Relaxed structures from a DFT study of these cases:
- an O vacancy with added H and F near the interface of amorphous Al2O3 on amorphous InGaZnO4
- an O vacancy near the interface of amorphous Al2O3 on amorphous InGaZnO4

They can include metastable forms and reference structures, such as a clean host or a free molecule. Learned potentials proposed many of the starting structures, and made any amorphous part.

A periodic cell (Al52FGa20HIn20O157Zn20, charge +2), relaxed in r2SCAN:
271
Lattice="11 0 0 0 11 0 0 0 25.6374" pbc="T T T"
Ga 8.353 3.709 0.244
O 7.627 9.478 0.223
O 0.269 9.716 0.286
In 2.648 3.946 0.504
Zn 6.842 0.214 0.59
O 5.815 7.175 0.67
Zn 3.727 0.475 0.807
O 8.952 5.34 1.003
In 10.936 6.01 1.046
Ga 5.768 5.257 1.083
In 3.731 7.504 1.121
O 5.839 3.194 1.168
In 9.367 9.083 1.227
O 3.912 5.384 1.296
O 9.191 2.682 1.536
O 1.531 7.447 1.476
O 2.993 2.133 1.587
Zn 0.112 2.793 1.623
O 3.326 9.696 1.565
O 0.366 0.84 1.689
Zn 1.478 9.555 1.907
O 5.531 0.302 2.083
O 0.95 4.445 2.178
H 1.507 7.121 2.451
O 9.782 7.443 2.51
Ga 5.849 2.047 2.559
O 8.857 10.497 2.664
O 6.45 5.526 2.866
Zn 8.476 5.711 2.902
O 4.401 7.678 3.143
Ga 10.452 0.256 3.181
Ga 2.901 1.974 3.42
Zn 8.886 2.799 3.457
O 0.449 9.646 3.543
In 4.38 9.853 3.476
O 7.225 1.893 3.742
O 1.212 6.709 3.803
O 4.646 2.614 3.873
O 2.921 0.268 4.033
Zn 5.062 4.652 4.001
Ga 1.379 4.803 3.982
Ga 10.78 7.889 4.037
O 9.312 4.505 4.208
O 1.664 2.923 4.335
In 6.171 7.354 4.306
O 6.221 9.44 4.326
O 10.1 1.487 4.444
Zn 3.092 7.036 4.486
In 7.655 10.928 4.467
O 3.248 5.092 4.56
Zn 1.707 10.108 5.049
O 8.031 6.922 5.056
O 3.122 8.819 5.189
O 6.221 4.134 5.514
Ga 5.692 2.352 5.553
Zn 0.101 2.746 5.649
O 0.816 4.796 5.847
O 10.74 8.034 5.814
O 8.971 10.128 5.856
In 8.313 4.965 5.955
O 6.654 0.909 6.078
O 5.089 6.768 6.065
In 2.756 3.937 6.355
O 4.098 2.229 6.56
In 8.771 8.201 6.748
Zn 0.344 6.416 6.766
O 1.014 10.642 6.774
In 4.042 8.267 7.018
O 9.711 2.513 7.118
In 9.969 0.385 7.173
Zn 2.748 0.82 7.153
O 1.46 2.441 7.173
Zn 5.651 5.335 7.371
O 9.464 6.208 7.4
O 4.227 10.347 7.425
O 1.874 7.521 7.59
O 7.438 4.43 7.782
O 6.985 8.755 7.793
Ga 0.928 9.109 7.845
In 6.378 10.813 7.826
O 3.979 4.453 7.965
O 8.355 0.35 8.538
Ga 4.344 2.682 8.538
O 10.191 8.904 8.465
O 6.017 1.891 8.648
In 8.03 2.557 8.552
In 0.224 3.054 8.785
Zn 8.529 5.524 9.033
O 3.291 1.139 9.122
O 4.239 8.26 9.131
O 10.861 0.979 9.283
O 5.93 6.055 9.265
O 1.962 9.671 9.346
Ga 3.871 10.145 9.346
O 9.445 3.839 9.649
Zn 2.265 7.501 9.58
In 6.345 8.102 9.687
Zn 1.571 0.469 9.983
O 1.653 3.907 9.992
O 5.662 10.408 9.96
Ga 10.001 7.956 10.092
O 8.326 7.096 10.209
O 4.498 3.388 10.373
Ga 4.707 5.251 10.359
O 0.473 6.927 10.373
In 9.303 0.23 10.519
Zn 5.964 1.421 10.583
O 7.891 1.791 10.694
O 3.191 6.34 10.786
Ga 2.83 2.992 11.168
O 9.745 9.369 11.298
O 2.058 1.389 11.566
In 1.198 5.337 11.612
In 9.134 3.088 11.716
O 3.436 9.351 11.749
O 5.417 5.896 12.025
Zn 7.501 6.393 11.99
Ga 4.235 7.484 11.959
O 5.942 8.419 11.98
O 5.141 1.234 12.28
O 10.97 3.665 12.29
Zn 5.092 10.312 12.281
O 10.051 1.022 12.449
O 8.104 4.683 12.469
O 2.792 4.168 12.559
Ga 0.854 1.266 12.917
Ga 9.814 8.947 13.113
Ga 2.307 9.138 13.238
O 8.322 7.783 13.264
Zn 4.326 4.849 13.423
O 0.558 8.298 13.383
O 3.239 7.385 13.474
O 0.561 5.636 13.632
Ga 5.941 2.029 13.685
O 7.809 2.217 13.751
Ga 6.702 8.461 13.806
O 1.506 10.769 13.786
O 5.865 3.831 14.021
O 6.279 10.222 14.042
Al 0.041 4.018 14.091
Al 7.713 4.107 14.088
O 0.74 2.373 14.342
Al 0.646 7.022 14.627
O 9.52 10.009 14.584
In 9.309 1.12 14.781
O 9.398 3.852 14.859
O 3.107 9.282 15.049
O 7.43 5.62 15.062
O 5.71 7.638 15.226
O 4.103 5.723 15.304
Al 3.626 7.55 15.29
O 5.325 1.47 15.375
Al 1.913 10.485 15.522
O 10.21 7.296 15.598
O 1.967 6.811 15.729
Al 6.186 10.95 15.652
O 3.044 3.406 15.752
Al 5.788 5.743 15.832
Al 1.376 2.526 16.046
O 0.667 4.274 15.982
Al 2.443 5.069 16.034
Al 8.653 6.534 16.009
Al 9.825 9.031 16.087
O 7.823 0.351 16.21
O 2.222 1.006 16.26
O 8.165 8.28 16.322
O 0.491 9.702 16.312
Al 4.58 2.795 16.368
O 10.487 1.906 16.52
Al 9.767 3.613 16.669
O 5.704 4.148 16.77
O 5.533 9.779 16.785
Al 6.504 8.244 16.928
O 8.037 2.875 17.234
O 8.92 5.209 17.193
O 3.939 7.7 17.266
O 6.612 6.421 17.387
Al 7.245 4.401 17.607
O 2.744 10.216 17.724
Al 7.867 1.21 17.752
O 2.497 5.231 17.813
Al 4.184 9.342 17.822
O 4.268 1.977 17.891
O 1.526 2.611 18.007
Al 1.006 9.624 18.015
Al 2.623 1.086 18.094
Al 2.705 6.902 18.288
O 10.153 9.126 18.444
O 10.315 3.567 18.476
O 1.358 7.994 18.546
O 6.456 0.581 18.63
Al 10.854 1.82 18.567
Al 1.151 4.324 18.63
O 9.283 0.862 18.738
O 6.736 8.538 18.709
O 0.836 0.232 18.776
O 0.131 5.784 18.913
Al 7.199 6.827 19.147
Al 9.453 5.092 19.197
Al 10.686 7.483 19.246
O 7.458 4.795 19.326
O 8.94 6.882 19.334
Al 5.092 1.574 19.431
O 4.548 9.388 19.621
Al 9.458 10.327 19.573
Al 6.368 10.023 19.749
O 3.311 0.958 19.871
O 3.442 6.778 19.911
O 1.907 4.238 20.315
O 0.435 1.948 20.383
O 5.98 2.851 20.412
O 5.949 6.439 20.367
O 7.984 10.196 20.468
Al 0.965 0.236 20.64
Al 4.827 7.807 20.711
Al 6.162 4.667 20.764
O 2.074 9.796 20.824
O 5.556 0.405 20.872
O 9.758 4.738 20.93
Al 3.746 10.537 20.89
Al 2.953 5.493 21.017
O 0.087 7.53 20.991
O 10.44 10.384 20.999
Al 1.307 2.993 21.431
O 6.164 8.833 21.473
O 4.38 4.607 21.624
Al 1.677 8.178 21.692
Al 6.591 1.718 21.754
Al 0.052 5.801 21.781
O 3.601 8.213 22.021
O 1.81 6.29 22.105
Al 7.586 9.641 22.086
O 8.272 2.327 22.209
O 7.204 4.846 22.289
Al 8.889 4.149 22.361
O 0.954 0.546 22.474
O 2.69 2.463 22.517
O 0.426 3.952 22.592
O 3.833 10.922 22.723
Al 10.579 10.273 22.766
Al 4.148 3.393 22.892
O 9.069 9.085 22.921
O 7.04 0.135 23
O 5.627 2.433 23.087
O 9.824 5.959 23.095
O 0.811 8.966 23.205
Al 2.436 0.853 23.268
Al 9.216 7.467 23.632
Al 4.198 7.896 23.624
Al 5.354 10.829 23.647
Al 6.572 5.726 23.697
O 5.007 6.397 23.683
Al 8.627 1.612 23.817
O 7.554 7.169 24.109
O 9.967 0.445 24.182
O 9.348 3.46 24.177
O 5.411 9.133 24.224
Al 0.149 3.767 24.28
O 4.071 3.479 24.664
Al 1.599 9.264 24.733
O 2.934 8.153 24.837
O 2.04 0.072 24.851
Al 5.718 2.653 24.991
O 5.133 0.823 25.105
O 6.723 4.565 25.076
O 7.487 1.91 25.168
O 0.708 2.393 25.241
O 0.992 5.004 25.193
F 9.969 7.615 25.233
Al 6.604 8.222 25.178
Al 0.353 0.638 25.5

A periodic cell (Al52FGa20HIn20O157Zn20, charge +2), relaxed in r2SCAN:
271
Lattice="11 0 0 0 11 0 0 0 25.6374" pbc="T T T"
O 10.755 9.805 0.048
O 7.593 9.484 0.223
Ga 8.373 3.782 0.276
In 2.611 3.95 0.504
Zn 6.813 0.254 0.578
Zn 3.575 0.522 0.661
O 5.774 7.194 0.671
O 1.238 7.893 1.03
Ga 5.697 5.295 1.094
O 9.086 5.365 1.053
In 3.643 7.563 1.067
O 5.8 3.227 1.178
O 3.831 5.445 1.292
In 0.092 6.083 1.355
In 9.15 9.05 1.442
O 3.346 9.733 1.507
O 2.992 2.161 1.6
O 9.117 2.671 1.572
O 0.402 0.727 1.651
Zn 0.028 2.767 1.658
Zn 1.513 9.725 1.924
O 5.592 0.32 2.118
O 0.989 4.326 2.216
Ga 5.835 2.074 2.566
O 9.662 7.459 2.61
O 8.789 10.594 2.727
O 6.407 5.55 2.873
Zn 8.424 5.703 2.9
O 4.373 7.721 3.087
Ga 10.435 0.276 3.181
Ga 2.904 1.979 3.421
In 4.405 9.891 3.394
Zn 8.839 2.826 3.5
O 1.108 6.637 3.522
O 0.416 9.661 3.525
O 7.168 1.947 3.826
O 4.63 2.637 3.884
O 2.893 0.244 3.971
Zn 5.029 4.674 4.03
Ga 1.383 4.777 3.999
Ga 10.828 7.887 4.024
O 9.281 4.535 4.22
Zn 2.951 7.08 4.276
In 6.11 7.361 4.333
O 6.193 9.446 4.34
O 10.151 1.567 4.387
O 1.734 2.919 4.43
In 7.611 10.948 4.519
O 3.22 5.163 4.557
Zn 1.699 10.126 5.046
O 7.981 6.949 5.087
O 3.041 8.77 5.154
Ga 5.713 2.366 5.545
O 6.197 4.162 5.532
Zn 0.114 2.734 5.687
O 0.811 4.811 5.844
O 10.774 8.014 5.796
O 8.998 10.146 5.848
In 8.284 5.001 5.963
O 6.661 0.927 6.133
O 5.107 6.768 6.104
In 2.764 3.939 6.352
O 4.112 2.229 6.561
In 8.777 8.21 6.731
Zn 0.335 6.407 6.794
O 1.02 10.643 6.781
In 3.974 8.236 6.979
O 9.721 2.475 7.137
In 9.973 0.352 7.237
Zn 2.755 0.825 7.156
O 1.47 2.454 7.206
Zn 5.649 5.333 7.391
O 9.457 6.223 7.409
O 4.208 10.321 7.399
O 1.86 7.507 7.608
O 7.444 4.419 7.788
O 7.017 8.766 7.809
Ga 0.937 9.106 7.85
In 6.366 10.802 7.852
O 3.975 4.449 7.974
Ga 4.344 2.676 8.54
O 10.196 8.916 8.459
O 8.347 0.339 8.575
In 8.03 2.546 8.558
O 6.015 1.886 8.671
In 0.227 3.043 8.811
Zn 8.527 5.52 9.041
O 3.296 1.124 9.118
O 4.236 8.241 9.101
O 10.863 0.967 9.315
O 5.942 6.035 9.288
Ga 3.868 10.123 9.323
O 1.964 9.662 9.354
Zn 2.273 7.497 9.594
O 9.443 3.834 9.654
In 6.337 8.089 9.675
Zn 1.585 0.46 9.994
O 1.654 3.912 10.008
O 5.647 10.392 9.96
Ga 10 7.961 10.094
O 8.33 7.096 10.213
O 4.495 3.378 10.382
Ga 4.711 5.24 10.379
O 0.473 6.931 10.377
In 9.296 0.229 10.556
Zn 5.957 1.426 10.598
O 7.888 1.792 10.716
O 3.197 6.335 10.798
Ga 2.826 2.995 11.181
O 9.753 9.364 11.314
O 2.062 1.388 11.572
In 1.201 5.345 11.623
In 9.135 3.093 11.725
O 3.44 9.332 11.758
O 5.42 5.886 12.042
Zn 7.504 6.393 11.993
Ga 4.244 7.473 11.975
O 5.95 8.408 11.985
O 5.144 1.22 12.293
O 10.97 3.672 12.293
Zn 5.095 10.299 12.281
O 10.056 1.02 12.479
O 8.098 4.68 12.477
O 2.794 4.17 12.57
Ga 0.865 1.258 12.929
Ga 9.822 8.933 13.132
Ga 2.314 9.123 13.246
O 8.329 7.771 13.275
Zn 4.329 4.839 13.439
O 0.567 8.287 13.396
O 3.243 7.369 13.487
O 0.575 5.634 13.646
Ga 5.946 2.018 13.696
O 7.813 2.211 13.764
Ga 6.71 8.453 13.814
O 1.519 10.761 13.789
O 5.867 3.82 14.031
O 6.289 10.213 14.046
Al 0.053 4.014 14.094
Al 7.717 4.099 14.096
O 0.777 2.384 14.337
Al 0.658 7.016 14.646
O 9.529 9.992 14.604
In 9.312 1.101 14.784
O 9.409 3.852 14.857
O 7.435 5.607 15.072
O 3.122 9.275 15.052
O 5.716 7.628 15.232
O 4.109 5.713 15.316
Al 3.637 7.542 15.3
O 5.331 1.458 15.386
Al 1.93 10.48 15.522
O 10.223 7.287 15.618
O 1.978 6.804 15.749
Al 6.195 10.938 15.658
O 3.054 3.398 15.763
Al 5.795 5.732 15.842
Al 1.387 2.518 16.048
O 0.677 4.267 15.993
Al 2.453 5.059 16.046
Al 8.663 6.523 16.01
Al 9.836 9.022 16.121
O 7.831 0.339 16.217
O 2.235 0.999 16.264
O 8.17 8.265 16.323
O 0.512 9.693 16.308
Al 4.588 2.784 16.379
O 10.5 1.895 16.506
Al 9.779 3.601 16.664
O 5.71 4.137 16.78
O 5.545 9.768 16.791
Al 6.514 8.233 16.933
O 8.048 2.866 17.23
O 8.927 5.199 17.198
O 3.95 7.692 17.272
O 6.616 6.411 17.394
Al 7.252 4.389 17.612
O 2.759 10.209 17.727
Al 7.877 1.205 17.754
O 2.51 5.216 17.825
Al 4.198 9.332 17.828
O 4.274 1.967 17.904
O 1.536 2.6 18.018
Al 1.025 9.618 18.007
Al 2.634 1.075 18.098
Al 2.711 6.893 18.287
O 10.148 9.116 18.407
O 10.326 3.552 18.467
O 1.362 7.988 18.54
O 6.466 0.578 18.631
Al 10.868 1.814 18.579
Al 1.157 4.314 18.631
O 9.298 0.858 18.735
O 6.758 8.532 18.712
O 0.847 0.224 18.771
O 0.135 5.777 18.888
Al 7.209 6.816 19.148
Al 9.46 5.078 19.178
Al 10.694 7.472 19.23
O 7.468 4.783 19.331
O 8.95 6.869 19.342
Al 5.097 1.563 19.442
O 4.568 9.379 19.622
Al 9.473 10.317 19.559
Al 6.385 10.019 19.749
O 3.306 0.935 19.881
O 3.446 6.769 19.909
O 1.875 4.252 20.341
O 0.452 1.936 20.406
O 5.971 2.849 20.421
O 5.952 6.429 20.358
O 8.005 10.206 20.468
Al 1.007 0.225 20.626
Al 4.846 7.801 20.706
Al 6.156 4.662 20.77
O 2.088 9.767 20.817
O 5.562 0.4 20.869
O 9.8 4.68 20.894
Al 3.759 10.515 20.903
Al 2.958 5.492 21.021
O 0.104 7.505 20.973
O 10.48 10.35 20.968
Al 1.302 2.991 21.469
O 6.195 8.823 21.47
O 4.374 4.604 21.634
Al 0.081 5.765 21.73
Al 1.694 8.166 21.699
Al 6.584 1.72 21.771
O 3.621 8.212 21.995
O 1.823 6.291 22.12
Al 7.594 9.668 22.086
O 8.261 2.361 22.204
Al 8.89 4.188 22.337
O 7.209 4.868 22.285
O 0.997 0.479 22.466
O 2.687 2.441 22.529
O 0.458 3.981 22.643
Al 10.645 10.253 22.725
O 3.849 10.912 22.726
Al 4.133 3.389 22.904
O 9.082 9.11 22.933
O 7.016 0.137 22.998
O 9.786 5.92 23.002
O 5.625 2.454 23.1
O 0.781 8.872 23.239
Al 2.451 0.814 23.299
Al 9.247 7.451 23.55
Al 4.185 7.893 23.604
Al 6.62 5.737 23.713
O 5.082 6.442 23.657
Al 5.348 10.828 23.665
Al 8.643 1.713 23.82
O 9.987 0.541 24.099
O 9.322 3.533 24.182
O 7.628 7.172 24.166
O 5.378 9.134 24.241
Al 0.107 3.954 24.336
O 4.07 3.514 24.675
O 2.863 7.977 24.744
O 2.051 0.346 24.946
Al 1.123 8.356 24.911
Al 5.714 2.669 25.003
F 10.325 7.517 24.97
H 10.072 10.039 25.017
O 5.137 0.838 25.116
O 6.749 4.612 25.123
O 7.485 1.941 25.166
Al 6.577 8.21 25.166
O 0.592 2.565 25.334
O 0.986 5.161 25.275
Al 0.395 0.779 25.435

A periodic cell (Al52FGa20HIn20O157Zn20, charge +2), relaxed in r2SCAN:
271
Lattice="11 0 0 0 11 0 0 0 25.6374" pbc="T T T"
Ga 8.366 3.659 0.215
O 7.639 9.467 0.254
O 0.183 9.82 0.352
In 2.65 3.938 0.473
Zn 6.853 0.19 0.629
O 5.834 7.157 0.646
Zn 3.715 0.457 0.704
O 1.427 7.568 0.912
O 8.967 5.282 0.995
In 10.938 5.988 1.04
Ga 5.767 5.25 1.069
In 3.744 7.505 1.06
O 5.819 3.185 1.172
In 9.394 9.118 1.245
O 3.901 5.391 1.274
O 3.267 9.677 1.539
O 2.989 2.117 1.556
O 9.152 2.638 1.563
Zn 0.06 2.821 1.604
O 0.339 0.877 1.77
H 1.283 7.892 1.814
O 5.504 0.284 2.1
O 0.957 4.427 2.15
Zn 1.639 10.418 2.141
O 9.758 7.432 2.475
Ga 5.808 2.038 2.554
O 8.753 10.535 2.667
O 6.443 5.526 2.856
Zn 8.467 5.713 2.871
O 4.418 7.696 3.079
Ga 10.318 0.282 3.242
Ga 2.869 2.019 3.391
In 4.356 9.85 3.435
Zn 8.823 2.82 3.472
O 0.375 9.69 3.511
O 1.225 6.762 3.552
O 2.729 0.233 3.817
O 7.166 1.905 3.767
O 4.606 2.604 3.871
Ga 1.395 4.874 3.918
Zn 5.053 4.663 3.988
Ga 10.809 7.885 3.956
O 9.29 4.517 4.206
O 1.674 2.978 4.338
Zn 3.023 7.095 4.33
In 6.146 7.352 4.307
O 6.143 9.443 4.389
O 10.057 1.53 4.504
O 3.249 5.154 4.516
In 7.576 10.921 4.477
O 8.007 6.945 5.059
O 3.098 8.851 5.121
Zn 1.611 10.052 5.06
Ga 5.685 2.366 5.547
O 6.201 4.146 5.505
Zn 0.07 2.866 5.625
O 10.752 8.044 5.734
O 0.824 4.881 5.776
O 8.968 10.149 5.816
In 8.295 4.993 5.952
O 6.64 0.925 6.095
O 5.088 6.788 6.075
In 2.753 3.97 6.303
O 4.073 2.237 6.532
Zn 0.347 6.47 6.747
In 8.785 8.226 6.72
O 0.996 10.678 6.773
In 4.002 8.286 6.972
In 9.947 0.468 7.089
O 1.432 2.51 7.147
O 9.691 2.589 7.107
Zn 2.704 0.867 7.152
Zn 5.633 5.366 7.383
O 9.474 6.231 7.383
O 4.196 10.363 7.391
O 1.861 7.584 7.578
O 7.424 4.464 7.779
O 7.011 8.778 7.805
In 6.372 10.822 7.832
O 3.959 4.465 7.933
Ga 0.92 9.171 7.891
O 8.364 0.387 8.495
Ga 4.327 2.706 8.523
O 10.184 8.9 8.453
O 6.001 1.913 8.642
In 8.014 2.586 8.552
In 0.216 3.086 8.781
Zn 8.54 5.54 9.02
O 3.271 1.167 9.099
O 4.222 8.277 9.095
O 10.869 1.005 9.246
O 5.91 6.064 9.28
Ga 3.858 10.164 9.306
O 1.957 9.708 9.374
Zn 2.28 7.501 9.569
O 9.437 3.856 9.655
In 6.327 8.108 9.678
O 5.638 10.425 9.937
Zn 1.564 0.515 9.992
O 1.652 3.906 10.005
Ga 9.999 7.945 10.076
O 8.323 7.093 10.206
O 4.49 3.397 10.366
Ga 4.71 5.255 10.391
O 0.481 6.924 10.357
In 9.317 0.231 10.475
Zn 5.958 1.432 10.579
O 7.891 1.786 10.678
O 3.196 6.351 10.794
Ga 2.83 2.996 11.182
O 9.754 9.37 11.269
O 2.086 1.381 11.591
In 1.194 5.337 11.619
In 9.141 3.067 11.719
O 3.427 9.339 11.781
O 5.425 5.898 12.048
Zn 7.514 6.379 11.989
Ga 4.233 7.488 11.977
O 5.934 8.429 11.969
O 5.149 1.233 12.281
O 10.977 3.65 12.294
Zn 5.072 10.314 12.294
O 10.07 1.01 12.404
O 8.116 4.669 12.475
O 2.801 4.177 12.566
Ga 0.859 1.236 12.925
Ga 9.816 8.944 13.079
O 8.318 7.788 13.244
Ga 2.302 9.12 13.264
Zn 4.334 4.846 13.444
O 0.552 8.277 13.383
O 3.242 7.36 13.493
O 0.555 5.614 13.635
Ga 5.949 2.015 13.695
O 7.819 2.197 13.745
Ga 6.697 8.453 13.801
O 1.497 10.747 13.817
O 5.876 3.819 14.028
Al 0.043 3.992 14.096
Al 7.725 4.092 14.094
O 6.269 10.21 14.053
O 0.732 2.342 14.352
O 9.523 10.013 14.547
Al 0.645 6.998 14.627
In 9.316 1.126 14.803
O 9.403 3.811 14.871
O 7.447 5.603 15.07
O 3.09 9.251 15.074
O 5.723 7.621 15.233
O 4.113 5.7 15.327
Al 3.624 7.522 15.309
O 5.337 1.458 15.386
O 10.2 7.276 15.582
Al 1.902 10.454 15.562
O 1.962 6.779 15.733
Al 6.192 10.934 15.668
O 3.047 3.381 15.766
Al 5.805 5.722 15.843
O 0.668 4.246 15.988
Al 2.442 5.043 16.049
Al 8.652 6.516 16.042
Al 9.818 9.016 16.021
Al 1.376 2.498 16.062
O 7.835 0.327 16.224
O 2.22 0.982 16.28
O 8.178 8.279 16.332
O 0.459 9.684 16.346
Al 4.586 2.776 16.387
O 10.501 1.882 16.542
Al 9.789 3.592 16.69
O 5.72 4.127 16.787
O 5.534 9.76 16.797
Al 6.514 8.232 16.939
O 8.943 5.183 17.206
O 8.057 2.842 17.252
O 3.947 7.671 17.276
O 6.65 6.406 17.387
Al 7.267 4.368 17.623
O 2.728 10.177 17.723
Al 7.886 1.177 17.775
O 2.496 5.202 17.825
Al 4.18 9.318 17.83
O 4.271 1.942 17.9
O 1.535 2.582 18.036
Al 2.623 1.048 18.118
Al 0.985 9.586 18.056
Al 2.722 6.868 18.312
O 10.332 3.542 18.504
O 6.468 0.549 18.646
Al 10.872 1.793 18.608
O 1.378 7.956 18.572
O 10.193 9.095 18.555
Al 1.174 4.293 18.673
O 6.753 8.512 18.72
O 0.851 0.203 18.821
O 9.3 0.835 18.77
O 0.159 5.75 18.989
Al 9.474 5.061 19.241
Al 7.227 6.804 19.158
O 7.481 4.766 19.338
Al 10.714 7.457 19.315
Al 5.093 1.53 19.437
O 8.964 6.849 19.366
O 4.557 9.361 19.625
Al 9.482 10.309 19.63
Al 6.383 9.991 19.77
O 3.342 0.9 19.882
O 3.481 6.724 19.915
O 1.952 4.191 20.342
O 0.455 1.914 20.43
O 5.979 2.83 20.393
O 5.975 6.411 20.371
O 7.995 10.176 20.49
Al 0.961 0.199 20.7
Al 4.847 7.774 20.699
Al 6.173 4.642 20.768
O 5.585 0.376 20.902
O 2.065 9.764 20.882
Al 3.747 10.477 20.923
O 9.771 4.701 20.974
Al 2.983 5.463 21.043
O 0.107 7.505 21.062
O 10.439 10.36 21.072
Al 1.351 2.951 21.464
O 6.188 8.808 21.47
O 4.402 4.559 21.641
Al 6.602 1.714 21.716
Al 0.085 5.755 21.826
Al 1.689 8.151 21.794
O 3.633 8.214 21.995
O 1.851 6.262 22.135
Al 7.617 9.6 22.102
O 8.27 2.296 22.186
O 7.212 4.808 22.292
Al 8.881 4.092 22.378
O 0.966 0.481 22.54
O 2.709 2.378 22.547
O 0.485 3.931 22.608
Al 10.61 10.204 22.84
O 3.866 10.879 22.752
Al 4.158 3.328 22.889
O 9.083 9.038 22.945
O 7.13 0.131 23.031
O 5.639 2.367 23.083
O 9.877 5.924 23.143
Al 2.45 0.757 23.331
O 0.829 8.895 23.358
O 5.048 6.412 23.635
Al 4.292 7.939 23.58
Al 5.41 10.847 23.637
Al 6.591 5.705 23.692
Al 9.255 7.428 23.654
Al 8.534 1.467 23.765
O 7.592 7.123 24.123
O 9.935 0.411 24.173
O 9.336 3.453 24.157
O 5.529 9.144 24.178
Al 0.128 3.744 24.278
O 4.09 3.456 24.656
O 3.078 8.21 24.797
O 2.044 0.046 24.943
Al 5.737 2.65 24.995
Al 1.54 9.05 25.007
O 5.174 0.808 25.113
O 6.714 4.531 25.069
O 7.492 1.893 25.171
O 0.996 4.966 25.186
Al 6.658 8.203 25.175
O 0.643 2.371 25.271
F 9.955 7.618 25.263
Al 0.311 0.615 25.476
